Relaxed structures from a DFT study of O at the asymmetric 52.2° grain boundary (3 -4 0)/(2 -11 10) (Σ75) in bcc Mo

They can include metastable forms and reference structures, such as a clean host or a free molecule. Learned potentials proposed many of the starting structures, and made any amorphous part.

The guest in the perfect crystal (Mo143O), relaxed in r2SCAN:
144
Lattice="14.3525 0 0 -3.2855 13.9714 0 -6.0522 -6.5748 11.231" pbc="T T T"
Mo 2.758 3.488 0.003
Mo 5.525 6.986 0.005
Mo 8.288 10.483 0.004
Mo -0.389 3.116 0.319
Mo 2.411 6.608 0.315
Mo 5.178 10.1 0.317
Mo 7.988 13.599 0.31
Mo 10.888 2.737 0.627
Mo -0.7 6.234 0.625
Mo 2.064 9.727 0.627
Mo 4.853 13.219 0.627
Mo 7.78 2.366 0.94
Mo 10.539 5.859 0.938
Mo -1.049 9.362 0.938
Mo 1.737 12.837 0.942
Mo -1.455 12.502 1.22
Mo 4.671 1.994 1.257
Mo 7.43 5.481 1.253
Mo 10.191 8.967 1.251
Mo 1.491 1.568 1.526
Mo 4.315 5.101 1.563
Mo 7.082 8.599 1.564
Mo 9.847 12.088 1.563
Mo 12.786 1.233 1.876
Mo 1.204 4.715 1.873
Mo 3.969 8.217 1.875
Mo 6.736 11.712 1.876
Mo 9.675 0.854 2.187
Mo -1.911 4.358 2.188
Mo 0.855 7.845 2.185
Mo 3.628 11.331 2.191
Mo 6.57 0.481 2.5
Mo 9.335 3.973 2.498
Mo -2.257 7.47 2.499
Mo 0.5 10.968 2.489
Mo 3.447 0.103 2.805
Mo 6.221 3.6 2.816
Mo 8.981 7.095 2.815
Mo -2.601 10.596 2.799
Mo 0.301 -0.278 3.129
Mo 3.096 3.207 3.111
Mo 5.869 6.713 3.13
Mo 8.645 10.216 3.117
Mo 11.574 -0.65 3.432
Mo -0.002 2.833 3.419
Mo 2.758 6.328 3.433
Mo 5.532 9.83 3.44
Mo -3.108 2.46 3.738
Mo -0.353 5.956 3.745
Mo 2.417 9.451 3.745
Mo 8.466 -1.028 3.751
Mo 5.351 -1.403 4.056
Mo 8.131 2.091 4.06
Mo -3.467 5.577 4.059
Mo -0.7 9.08 4.053
Mo 2.239 -1.777 4.353
Mo 5.01 1.712 4.369
Mo 7.773 5.204 4.378
Mo -3.812 8.699 4.37
Mo -0.875 -2.158 4.688
Mo 1.894 1.337 4.668
Mo 4.662 4.827 4.685
Mo 7.425 8.319 4.69
Mo 10.368 -2.534 5
Mo -1.22 0.961 5.003
Mo 1.546 4.446 4.994
Mo 4.313 7.944 5
Mo 7.255 -2.909 5.311
Mo 10.026 0.582 5.305
Mo -1.565 4.075 5.305
Mo 1.203 7.568 5.303
Mo 4.141 -3.285 5.615
Mo 6.911 0.209 5.619
Mo 9.675 3.702 5.623
Mo -1.907 7.192 5.616
Mo 3.798 -0.17 5.924
Mo 6.559 3.329 5.937
Mo -5.021 6.819 5.932
Mo -2.256 10.308 5.924
Mo 0.687 -0.55 6.236
Mo 3.447 2.946 6.236
Mo -5.373 9.931 6.24
Mo 6.221 6.439 6.255
Mo 0.336 2.566 6.549
Mo 3.107 6.061 6.545
Mo -2.427 -0.925 6.557
Mo 5.872 9.552 6.568
Mo 8.81 -1.305 6.872
Mo -2.78 2.193 6.862
Mo 0 5.685 6.866
Mo 2.756 9.18 6.861
Mo 5.699 -1.676 7.176
Mo 8.462 1.821 7.181
Mo -3.116 5.306 7.174
Mo -0.346 8.801 7.177
Mo 2.585 -2.049 7.481
Mo 5.35 1.442 7.488
Mo 8.109 4.94 7.502
Mo -3.459 8.425 7.488
Mo -0.527 -2.426 7.798
Mo 2.237 1.069 7.796
Mo 5.011 4.565 7.814
Mo -6.58 8.047 7.81
Mo -3.648 -2.821 8.125
Mo -0.875 0.685 8.114
Mo 1.906 4.187 8.119
Mo 4.626 7.666 8.115
Mo 7.607 -3.195 8.437
Mo -3.987 0.304 8.428
Mo -1.209 3.803 8.424
Mo 1.549 7.294 8.428
Mo 4.504 -3.567 8.742
Mo 7.253 -0.065 8.738
Mo -4.329 3.425 8.742
Mo -1.558 6.918 8.735
Mo 1.391 -3.933 9.045
Mo 4.142 -0.448 9.046
Mo -4.667 6.536 9.041
Mo 6.909 3.062 9.054
Mo -1.724 -4.305 9.354
Mo 1.03 -0.819 9.359
Mo 3.795 2.665 9.358
Mo 6.506 6.195 9.409
Mo -4.896 -4.737 9.714
Mo -2.085 -1.2 9.674
Mo 0.686 2.298 9.675
Mo 3.447 5.786 9.674
Mo 6.394 -5.068 9.988
Mo -5.196 -1.586 9.988
Mo -2.428 1.917 9.985
Mo 0.338 5.412 9.988
Mo 3.294 -5.444 10.298
Mo 6.042 -1.944 10.297
Mo -5.543 1.541 10.298
Mo -2.768 5.034 10.297
Mo 0.223 -5.813 10.605
Mo 2.938 -2.329 10.609
Mo 5.698 1.17 10.611
Mo -5.891 4.663 10.61
Mo -2.768 -6.176 10.904
Mo -0.174 -2.702 10.921
Mo 2.584 0.787 10.921
Mo 5.315 4.273 10.925
O -4.775 -6.418 11.106
